In2ZrBr6 (R-3)

This crystal was built from Tl2ZrBr6 (R-3; itself a constructed crystal) by replacing Tl by In.

Method
VASP relaxed the cell in r2SCAN+rVV10, with PBE PAW potentials (Br, Zr_sv, In_d), a 450 eV cutoff, Gaussian smearing of 0.02 eV. That geometry also served for the hybrid HSE06 (VASP). A copy was also relaxed with rev-vdW-DF2 (VASP).

Computing times, on virtual CPUs of a shared AMD EPYC server
Method | k-points | One run
r2SCAN+rVV10 (VASP) | 4×4×4 | not given
rev-vdW-DF2 (VASP) | 4×4×4 | not given
r2SCAN (GPAW) | 4×4×4 | 6.4 min on 2 CPUs
TASK (GPAW) | 4×4×4 | 4.4 min on 2 CPUs
HSE06 (VASP) | 2×2×2 | not given
DD-r2SCANH (VASP) | 2×2×2 | not given
HSE06+BSE (VASP) | 4×4×4 | not given
One run is the wall time to compute the 9-atom cell from scratch, at fixed geometry with those k-points, plus any analysis of its bands, orbitals and charges, which differs between methods. One run of DD-r2SCANH (VASP) leaves out the run for its permittivity. The time of a method with +BSE in its name includes its semilocal bands and screening, but not the run whose gap it borrows.

The formation energy's elemental references include the Br2 molecule.

Structure
data_In2ZrBr6
_symmetry_space_group_name_H-M 'R-3'
_symmetry_Int_Tables_number 148
_cell_length_a 7.495
_cell_length_b 7.495
_cell_length_c 17.694
_cell_angle_alpha 90
_cell_angle_beta 90
_cell_angle_gamma 120
loop_
_atom_site_label
_atom_site_fract_x
_atom_site_fract_y
_atom_site_fract_z
Br1 0.2272 0.3255 0.0842
Zr1 0 0 0
In1 0 0 0.2742

Zr has 6 Br at 2.63 Å; In has 6 Br at 3.29 to 3.40 Å.

Stability
At 0 K, rev-vdW-DF2 finds no imaginary vibration at the zone centre.

Properties
Property | r2SCAN+rVV10 | HSE06 | rev-vdW-DF2
Band gap (eV) | 2.30 | 2.88 | 2.10
Formation energy (eV/atom) | −1.450 | n/a | −1.362
Volume per atom (Å³) | 31.88 | n/a | 32.19
Bulk modulus (GPa) | n/a | n/a | 15
Harmonic-mean electron mass (m_e) | 1.807 | n/a | 1.665
Shear modulus (GPa) | n/a | n/a | 3

In r2SCAN+rVV10 the gap is indirect; the valence edge is mainly Br p and In s; the conduction edge is mainly Zr d. Excitons were added by the Bethe-Salpeter equation (HSE06+BSE, in VASP), on r2SCAN bands moved rigidly to the gap of HSE06. In tests, such excitons' binding energies lay 10 to 90% above those of published calculations. The ions are held still. In a polar crystal their screening weakens the real binding, at times severalfold if it is well under 1 eV. HSE06's gap is often 1 to 3 eV too narrow in a wide-gap crystal, and about 1 eV in a thin film, which puts the excitons too low by as much, and an index up to 15% too high. In HSE06+BSE, the lowest direct exciton's binding energy is 0.60 eV and the lowest bright exciton's energy is 2.46 eV. The binding energy counts from the smallest direct gap, and that exciton is bright.